Relaxed structures from a DFT study of the asymmetric 26.5° grain boundary (7 -12 4)/(-13 -6 2) (Σ19) in CsCl-type RuAl

They can include metastable forms and reference structures, such as a clean host or a free molecule. Learned potentials proposed many of the starting structures, and made any amorphous part.

A form of the boundary (158 Al and 158 Ru atoms), relaxed in r2SCAN:
316
Lattice="9.4332 0 0.0017 0.9433 13.6374 0.0001 -3.1861 6.7455 33.0098" pbc="T T T"
Al 0.472 6.819 0
Ru 2.352 5.059 0.109
Al 4.24 3.297 0.209
Ru 6.127 1.53 0.31
Al 8.957 13.412 0.416
Ru 1.41 11.647 0.518
Al 3.295 9.886 0.621
Ru 5.186 8.125 0.72
Al 7.076 6.37 0.83
Ru 8.96 4.606 0.936
Al 1.408 2.841 1.04
Ru 3.3 1.077 1.129
Al 6.132 12.951 1.247
Ru 8.027 11.185 1.339
Al 9.907 9.421 1.448
Ru 2.365 7.661 1.547
Ru 6.144 4.141 1.74
Al 4.246 5.904 1.652
Al 8.022 2.377 1.85
Ru 0.473 0.615 1.948
Al 3.304 12.492 2.06
Ru 5.19 10.727 2.153
Al 7.082 8.968 2.27
Ru 8.966 7.204 2.382
Al 1.409 5.452 2.504
Ru 3.294 3.689 2.571
Al 5.188 1.929 2.679
Ru 8.017 13.801 2.785
Al 9.908 12.031 2.897
Ru 2.361 10.27 2.986
Al 4.253 8.515 3.1
Ru 6.133 6.757 3.196
Al 8.014 5.001 3.331
Ru 0.456 3.237 3.416
Al 2.346 1.473 3.499
Ru 5.181 13.353 3.612
Al 7.079 11.582 3.695
Ru 8.967 9.807 3.831
Al 1.428 8.042 3.916
Ru 3.311 6.292 4.029
Al 5.209 4.533 4.074
Ru 7.087 2.77 4.217
Al 8.971 0.997 4.314
Ru 2.372 12.886 4.428
Al 4.258 11.127 4.511
Ru 6.149 9.381 4.645
Al 7.998 7.576 4.75
Al 2.327 4.087 4.944
Ru 0.459 5.829 4.922
Ru 4.221 2.361 5.041
Al 7.04 14.218 5.149
Ru 8.955 12.424 5.253
Al 1.418 10.659 5.357
Ru 3.311 8.917 5.471
Al 5.203 7.189 5.565
Ru 7.015 5.363 5.725
Al 8.935 3.645 5.834
Ru 1.393 1.87 5.88
Al 4.225 13.782 6.009
Ru 6.14 12.005 6.058
Al 8.029 10.228 6.221
Ru 0.463 8.41 6.293
Al 2.333 6.72 6.378
Al 6.1 3.151 6.536
Ru 4.212 4.998 6.469
Ru 7.993 1.38 6.669
Al 1.385 13.263 6.759
Ru 3.33 11.531 6.874
Al 5.242 9.791 7
Ru 7.101 8.019 7.122
Al 8.857 6.163 7.297
Al 3.275 2.731 7.365
Ru 1.499 4.543 7.47
Al 7.968 12.89 7.597
Ru 6.079 14.693 7.585
Al 2.337 9.329 7.795
Ru 0.516 11.052 7.754
Ru 4.118 7.555 7.953
Al 0.405 2.338 8.095
Al 6.117 5.886 8.052
Ru 7.79 3.908 8.292
Al 5.203 12.426 8.335
Ru 3.077 14.18 8.479
Al -0.297 8.669 8.631
Ru 7.14 10.787 8.649
Ru 3.851 5.044 8.957
Al 8.472 15.188 9.093
Al 2.705 11.85 9.164
Ru 1.243 6.236 9.3
Al 5.161 2.839 9.415
Al 6.581 8.622 9.42
Ru 4.333 9.95 9.408
Ru 0.364 13.047 9.474
Ru 7.899 6.581 9.735
Al 2.158 3.453 9.934
Ru 6.828 13.674 10.035
Ru 4.848 7.33 10.33
Al 0.963 10.49 10.255
Ru 4.432 14.665 10.339
Al -0.551 4.36 10.419
Ru 2.273 8.265 10.359
Ru 1.229 15.569 10.62
Al 6.02 5.08 10.731
Al 7.907 11.571 10.79
Ru 8.602 9.126 11.049
Al 5.035 12.22 11.054
Ru 6.944 2.76 11.193
Al 3.067 5.92 11.264
Al 2.208 13.318 11.346
Ru 5.943 9.941 11.471
Ru 4.08 3.594 11.579
Al 0.244 6.85 11.627
Ru 3.076 10.826 11.687
Al 8.791 14.054 11.77
Al 6.86 7.566 12.006
Ru 1.24 4.483 12.056
Ru 0.351 11.743 12.305
Al 6.062 14.922 12.28
Al 4.009 8.518 12.406
Ru 7.833 5.295 12.51
Al 3.142 15.753 12.496
Al 1.217 9.337 12.74
Ru 6.895 12.551 12.785
Ru 5.002 6.131 12.92
Al -0.62 2.962 12.958
Ru 4.083 13.433 13.047
Ru 2.157 7.026 13.31
Al 7.868 10.233 13.275
Al 5.948 3.792 13.398
Ru 1.259 14.281 13.488
Al 4.968 11.057 13.619
Ru -0.661 7.879 13.736
Al 3.131 4.653 13.81
Al 2.225 11.93 14.01
Ru 7.886 15.122 13.951
Ru 5.941 8.726 14.117
Al 0.287 5.521 14.244
Ru 5.003 15.97 14.338
Ru 3.086 9.582 14.521
Al -0.62 12.771 14.469
Ru 1.252 3.169 14.709
Al 6.889 6.381 14.67
Al 5.945 13.642 14.885
Ru 0.319 10.418 14.961
Al 4.061 7.235 15.06
Ru 7.838 4.016 15.162
Al 3.138 14.461 15.249
Ru 6.893 11.276 15.39
Al 1.233 8.06 15.476
Ru 5.004 4.871 15.579
Al 0.322 15.317 15.686
Ru 4.077 12.119 15.779
Al 7.825 8.918 15.893
Ru 2.192 5.716 15.97
Al 6.885 16.167 16.109
Ru 1.262 12.966 16.184
Al 4.993 9.759 16.279
Ru -0.654 6.561 16.402
Al 3.127 3.373 16.505
Ru 7.851 13.821 16.608
Al 2.203 10.624 16.731
Ru 5.934 7.417 16.826
Al 0.311 4.215 16.901
Ru 5.005 14.667 17.04
Al -0.629 11.465 17.118
Ru 3.12 8.263 17.232
Al 6.874 5.066 17.324
Ru 2.192 15.512 17.432
Al 5.964 12.323 17.535
Ru 0.304 9.107 17.621
Al 4.058 5.922 17.761
Ru -0.642 16.367 17.849
Ru 6.877 9.965 18.049
Al 3.136 13.148 17.95
Al 1.251 6.741 18.126
Al 0.308 14.001 18.341
Ru 5.945 17.213 18.302
Al 7.817 7.612 18.541
Ru 4.11 10.801 18.49
Ru 2.193 4.413 18.672
Al 6.909 14.862 18.766
Ru 1.256 11.657 18.894
Al 4.971 8.452 19
Ru -0.69 5.261 19.059
Al 4.066 15.73 19.201
Ru 7.858 12.503 19.275
Al 2.229 9.325 19.391
Ru 5.937 6.102 19.523
Al 1.249 16.591 19.612
Al -0.672 10.15 19.735
Ru 5.039 13.357 19.7
Ru 3.113 6.95 19.964
Ru 2.195 14.251 20.091
Al 7.816 17.421 20.052
Ru 0.302 7.832 20.226
Al 5.98 11.046 20.271
Al 4.055 4.63 20.514
Ru -0.636 15.087 20.5
Al 3.187 11.865 20.605
Al 1.134 5.461 20.73
Ru 6.845 8.64 20.706
Al 0.336 12.817 21.004
Ru 5.957 15.899 20.954
Al -1.594 6.329 21.24
Ru 4.12 9.557 21.324
Al 6.952 13.533 21.383
Ru 3.116 16.789 21.431
Ru 1.254 10.442 21.54
Al 4.988 7.065 21.665
Al 4.13 14.463 21.747
Ru 0.253 17.622 21.817
Al 2.161 8.163 21.957
Ru -1.405 11.256 21.962
Al -0.711 8.812 22.221
Al 1.177 15.303 22.279
Ru 5.967 4.814 22.391
Al 7.748 16.023 22.591
Ru 2.764 5.718 22.672
Ru 4.923 12.117 22.652
Ru 2.349 13.053 22.681
Al 6.234 9.893 22.756
Ru 0.368 6.709 22.976
Al 5.038 16.93 23.076
Ru -0.702 13.802 23.275
Ru 6.832 7.336 23.536
Ru 2.863 10.433 23.602
Al 0.616 11.761 23.59
Al 2.035 17.544 23.595
Ru 5.953 14.147 23.71
Al 4.491 8.533 23.847
Al -1.275 5.194 23.917
Ru 3.346 15.339 24.053
Ru 0.057 9.595 24.361
Al 7.493 11.714 24.38
Ru 4.119 6.203 24.531
Al 1.993 7.957 24.675
Ru -0.593 16.475 24.718
Al 6.791 18.045 24.915
Al 1.079 14.497 24.959
Ru 3.078 12.828 25.057
Al 4.86 11.053 25.215
Ru 6.681 9.33 25.257
Ru 1.118 5.69 25.426
Al -0.772 7.493 25.414
Ru 5.697 15.839 25.54
Al 3.921 17.652 25.646
Al -1.661 14.219 25.713
Ru 0.096 12.363 25.888
Al 1.955 10.592 26.01
Ru 3.867 8.852 26.136
Al 5.812 7.119 26.251
Ru -0.797 19.002 26.341
Ru 2.984 15.385 26.542
Al 1.096 17.232 26.475
Al 4.864 13.663 26.633
Ru 6.734 11.973 26.717
Al -0.832 10.155 26.789
Al 2.971 6.601 27.001
Ru 1.056 8.378 26.952
Ru 5.803 18.513 27.131
Al -1.738 16.738 27.177
Ru 0.181 15.02 27.286
Al 1.994 13.193 27.446
Ru 3.886 11.466 27.539
Al 5.779 9.724 27.654
Ru -1.758 7.959 27.757
Al 0.157 6.164 27.861
Ru 2.976 18.021 27.97
Ru 6.738 14.554 28.088
Al 4.87 16.296 28.067
Al -0.802 12.807 28.26
Ru 1.048 11.002 28.366
Al 2.938 9.255 28.499
Ru 4.825 7.497 28.583
Al -1.775 19.386 28.697
Ru 0.109 17.613 28.794
Al 1.987 15.85 28.937
Ru 3.886 14.09 28.981
Al 5.769 12.341 29.094
Ru -1.77 10.576 29.179
Al 0.117 8.8 29.315
Ru 2.015 7.03 29.398
Al 4.85 18.91 29.511
Ru 6.74 17.146 29.594
Al -0.817 15.382 29.679
Ru 1.064 13.626 29.814
Al 2.944 11.868 29.911
Ru 4.835 10.113 30.025
Al -2.712 8.352 30.114
Ru -0.821 6.582 30.225
Al 2.009 18.454 30.331
Ru 3.903 16.694 30.44
Al 5.787 14.931 30.507
Ru -1.769 13.179 30.628
Al 0.114 11.414 30.74
Ru 2.006 9.656 30.857
Al 3.892 7.891 30.951
Ru 6.724 19.768 31.062
Al -0.825 18.005 31.161
Ru 1.053 16.242 31.271
Al 2.95 14.479 31.358
Ru 4.832 12.721 31.463
Al -2.71 10.962 31.562
Ru -0.83 9.198 31.671
Al 1.064 7.432 31.764
Ru 3.896 19.306 31.881
Al 5.788 17.541 31.97
Ru -1.764 15.777 32.074
Al 0.12 14.013 32.18
Ru 2.01 12.257 32.291
Al 3.902 10.497 32.39
Ru 5.787 8.736 32.493
Al -1.76 6.971 32.594
Ru 1.069 18.852 32.7
Al 2.957 17.086 32.801
Ru 4.845 15.324 32.902

A form of the boundary (159 Al and 159 Ru atoms), relaxed in r2SCAN:
318
Lattice="9.4332 0 -0.0005 0.9433 13.6374 0.0138 3.4711 -6.2821 33.2875" pbc="T T T"
Ru 2.367 5.062 0.098
Al 4.248 3.295 0.211
Ru 6.128 1.534 0.312
Al 8.954 13.404 0.416
Ru 1.42 11.646 0.503
Al 3.314 9.884 0.601
Ru 5.194 8.121 0.716
Al 7.063 6.353 0.841
Ru 8.957 4.599 0.945
Al 1.434 2.843 1.017
Ru 3.309 1.074 1.14
Al 6.131 12.947 1.237
Ru 8.012 11.183 1.347
Al 9.918 9.421 1.418
Ru 2.367 7.662 1.528
Al 4.254 5.901 1.656
Ru 6.127 4.135 1.778
Ru 0.475 0.624 1.947
Al 8.005 2.375 1.872
Al 3.305 12.497 2.059
Ru 5.19 10.734 2.179
Al 7.055 8.962 2.284
Ru 8.95 7.204 2.369
Al 1.426 5.458 2.467
Ru 3.307 3.688 2.598
Al 5.185 1.922 2.702
Ru 7.064 0.154 2.783
Al 9.915 12.044 2.868
Ru 2.376 10.275 2.968
Al 4.261 8.504 3.075
Ru 6.134 6.735 3.225
Al 7.994 4.988 3.342
Ru 9.918 3.236 3.365
Al 2.365 1.472 3.515
Ru 4.249 -0.305 3.615
Al 7.057 11.575 3.75
Ru 8.967 9.809 3.764
Al 1.419 8.061 3.89
Ru 3.316 6.288 4.02
Al 5.193 4.536 4.19
Al 8.955 1.025 4.308
Ru 7.06 2.77 4.253
Ru 1.421 -0.735 4.423
Al 4.239 11.14 4.575
Ru 6.116 9.352 4.68
Ru 9.892 5.881 4.811
Al 7.98 7.598 4.761
Al 2.33 4.098 4.973
Ru 4.231 2.32 5.082
Al 6.104 0.551 5.153
Ru 8.971 12.457 5.222
Al 1.422 10.694 5.288
Ru 3.308 8.901 5.416
Al 8.992 3.653 5.648
Al 5.193 7.119 5.592
Ru 7.07 5.371 5.822
Ru 1.375 1.875 5.887
Al 3.28 0.1 5.956
Al 8.024 10.239 6.031
Ru 6.105 11.962 6.24
Al 2.345 6.707 6.309
Ru 9.845 8.516 6.291
Al 6.057 3.163 6.63
Ru 4.186 4.924 6.602
Ru 7.983 1.483 6.744
Al 9.894 -0.315 6.764
Al 5.082 9.754 6.986
Ru 3.236 11.59 7.006
Al 8.968 6.364 7.124
Al 3.151 2.777 7.346
Ru 7.066 8.065 7.301
Al 7.081 -0.682 7.424
Ru 1.295 4.601 7.398
Ru 5.17 0.976 7.615
Al 2.334 9.374 7.572
Ru 9.853 11.049 7.714
Ru 4.345 7.5 8.015
Ru 8.238 3.937 8.11
Al 9.944 2.03 8.235
Al 6.025 5.416 8.195
Ru 2.584 0.555 8.422
Al 7.531 10.671 8.581
Ru 1.731 7.331 8.687
Al 5.051 11.966 8.746
Ru 8.973 8.592 8.912
Al 3.22 5.204 9.031
Ru 6.97 2.02 9.17
Al 1.237 -1.356 9.318
Ru 4.286 2.896 9.52
Ru 5.869 9.243 9.467
Al 9.627 5.783 9.684
Ru 3.281 10.014 9.696
Al 7.949 -0.26 9.881
Ru 10.748 3.607 9.989
Al 7.001 7.097 9.978
Al 4.961 0.561 10.214
Ru 9.666 10.957 10.239
Ru 7.659 4.523 10.413
Al 3.99 7.718 10.487
Ru 5.963 -1.763 10.628
Al 2.304 1.443 10.701
Ru 5.121 5.47 10.723
Al 10.753 8.665 10.876
Ru 3.131 -0.973 11.004
Al 8.854 2.245 11.051
Al 7.842 9.495 11.227
Ru 2.18 6.207 11.257
Ru 9.82 -0.118 11.454
Al 5.937 3.057 11.452
Al 5.024 10.379 11.638
Ru 8.815 7.129 11.651
Al 3.198 3.933 11.761
Ru 6.928 0.77 11.88
Al 2.214 11.14 11.947
Ru 5.965 8.017 12.109
Al 9.721 4.745 12.198
Al 7.873 -1.575 12.42
Ru 4.112 1.6 12.355
Ru 3.154 8.832 12.56
Al 6.905 5.688 12.663
Al 5.019 -0.749 12.823
Ru 10.712 2.445 12.763
Al 4.098 6.472 12.999
Ru 9.745 9.698 12.95
Ru 7.857 3.312 13.144
Al 2.234 0.09 13.248
Al 10.694 7.329 13.436
Ru 6.928 10.556 13.355
Ru 5.037 4.162 13.547
Al 8.814 0.942 13.641
Ru 3.134 -2.246 13.763
Al 7.86 8.188 13.849
Ru 2.209 4.991 13.951
Ru 9.761 -1.399 14.149
Al 5.995 1.803 14.084
Al 5.045 9.057 14.286
Ru 8.812 5.85 14.367
Al 3.162 2.658 14.498
Ru 6.917 -0.544 14.58
Al 11.636 9.896 14.699
Ru 5.962 6.707 14.797
Al 9.75 3.509 14.9
Ru 4.099 0.304 15.003
Al 8.811 10.753 15.105
Ru 3.149 7.539 15.194
Al 6.921 4.357 15.31
Ru 10.697 1.152 15.413
Al 5.031 -2.048 15.509
Ru 9.749 8.389 15.611
Al 4.088 5.192 15.712
Ru 7.878 1.998 15.817
Al 2.201 -1.197 15.928
Ru 6.929 9.24 16.025
Al 10.694 6.039 16.123
Ru 5.041 2.85 16.235
Al 8.814 -0.36 16.32
Ru 4.094 10.09 16.447
Al 7.86 6.884 16.536
Ru 11.64 3.695 16.647
Ru 9.751 -2.701 16.847
Al 5.986 0.505 16.758
Al 5.032 7.749 16.974
Ru 8.805 4.539 17.059
Al 3.152 1.35 17.171
Ru 6.916 -1.851 17.269
Al 11.645 8.586 17.366
Ru 5.968 5.391 17.477
Al 9.758 2.197 17.582
Ru 4.097 -1 17.683
Al 8.815 9.437 17.785
Ru 3.149 6.237 17.881
Al 6.925 3.032 17.984
Ru 10.697 -0.15 18.1
Al 5.035 -3.364 18.189
Ru 9.747 7.085 18.291
Al 4.096 3.88 18.394
Ru 7.883 0.682 18.497
Al 2.21 -2.507 18.595
Ru 6.929 7.933 18.714
Al 10.684 4.731 18.796
Ru 5.034 1.539 18.927
Al 8.8 -1.668 19.008
Ru 4.085 8.788 19.145
Al 7.851 5.586 19.21
Ru 11.637 2.398 19.344
Al 5.986 -0.799 19.445
Ru 10.712 9.635 19.531
Ru 8.809 3.227 19.747
Al 5.032 6.447 19.653
Ru 6.917 -3.167 19.94
Al 3.152 0.06 19.858
Al 11.612 7.299 20.046
Ru 5.989 4.077 20.15
Ru 4.1 -2.309 20.344
Al 9.748 0.917 20.295
Ru 3.134 4.944 20.531
Al 8.827 8.138 20.471
Al 6.941 1.701 20.631
Ru 10.692 -1.443 20.735
Ru 9.734 5.789 20.939
Al 5.972 8.964 20.874
Al 4.125 2.644 21.096
Ru 7.881 -0.628 21.186
Al 11.632 -3.751 21.347
Ru 6.917 6.619 21.414
Al 10.648 3.456 21.533
Ru 5.031 0.26 21.643
Al 8.822 -2.989 21.656
Al 7.909 4.332 21.843
Ru 4.026 7.507 21.84
Ru 11.666 1.182 22.037
Al 6.003 -2.106 22.067
Al 4.992 5.144 22.243
Ru 10.715 8.362 22.29
Al 3.093 -1.276 22.418
Ru 8.725 1.919 22.571
Al 11.542 5.946 22.593
Ru 7.883 9.152 22.666
Al 9.856 -0.329 22.807
Ru 6.186 2.866 22.881
Ru 4.179 -3.568 23.055
Al 8.885 6.828 23.081
Al 6.844 0.292 23.316
Ru 3.097 3.782 23.305
Al 5.897 7.649 23.413
Ru 10.565 -2.625 23.598
Al 4.218 1.606 23.61
Ru 7.977 -1.854 23.827
Ru 9.56 4.493 23.775
Al 12.609 8.745 23.976
Ru 6.875 5.369 24.124
Al 10.626 2.185 24.263
Ru 4.873 -1.203 24.382
Al 8.795 -4.577 24.549
Ru 12.115 0.058 24.607
Al 6.315 -3.282 24.713
Ru 11.262 6.834 24.872
Al 7.821 1.973 25.099
Al 3.902 5.359 25.059
Ru 5.608 3.452 25.184
Ru 9.501 -0.111 25.279
Ru 3.992 -3.66 25.58
Al 11.512 -1.985 25.722
Ru 8.676 6.413 25.68
Ru 12.551 2.788 25.896
Al 10.695 4.612 25.948
Al 6.764 8.071 25.87
Ru 6.78 -0.676 25.993
Al 4.878 1.025 26.17
Ru 10.61 -4.201 26.288
Al 8.763 -2.365 26.308
Ru 5.863 5.906 26.55
Al 3.952 7.704 26.53
Ru 9.66 2.465 26.692
Al 7.789 4.226 26.664
Ru 4.001 -1.127 27.003
Al 11.501 0.682 26.985
Ru 7.741 -4.573 27.054
Al 5.822 -2.85 27.263
Al 10.566 7.289 27.338
Ru 12.471 5.514 27.407
Ru 6.776 2.018 27.472
Al 4.854 3.736 27.646
Al 8.653 0.27 27.702
Ru 10.537 -1.512 27.878
Al 12.424 -3.305 28.006
Ru 4.875 -5.068 28.072
Al 7.742 6.838 28.141
Ru 9.615 5.069 28.212
Al 11.516 3.291 28.321
Al 5.866 -0.209 28.534
Ru 3.954 1.508 28.483
Ru 7.73 -1.963 28.614
Al 9.607 -3.751 28.719
Ru 12.425 8.124 28.871
Ru 6.785 4.62 29.041
Al 4.891 6.364 28.986
Al 8.653 2.853 29.104
Ru 10.53 1.101 29.274
Al 12.427 -0.672 29.404
Al 6.789 -4.186 29.544
Ru 4.879 -2.42 29.53
Ru 9.597 7.694 29.679
Al 11.481 5.917 29.78
Ru 3.928 4.153 29.929
Al 5.852 2.401 29.952
Ru 7.712 0.654 30.069
Al 9.585 -1.115 30.219
Ru 11.47 -2.886 30.327
Al 3.931 -4.655 30.426
Ru 6.782 7.235 30.511
Al 8.661 5.467 30.592
Ru 10.538 3.701 30.697
Al 12.419 1.931 30.827
Ru 4.896 0.185 30.925
Al 6.791 -1.573 31.01
Ru 8.656 -3.345 31.115
Al 10.541 -5.108 31.235
Ru 13.37 6.765 31.347
Al 5.841 5.014 31.422
Ru 7.718 3.254 31.517
Al 9.591 1.488 31.638
Ru 11.479 -0.273 31.766
Ru 5.834 -3.794 31.947
Al 3.928 -2.032 31.876
Al 7.715 -5.558 32.057
Ru 10.537 6.315 32.154
Ru 4.889 2.79 32.349
Al 12.412 4.546 32.277
Al 6.783 1.036 32.453
Ru 8.652 -0.732 32.578
Al 10.532 -2.495 32.693
Ru 12.426 -4.257 32.791
Al 4.891 -6.015 32.878
Ru 7.718 5.855 32.982
Al 9.598 4.094 33.083
Ru 11.479 2.327 33.196
Al 3.943 0.537 33.288
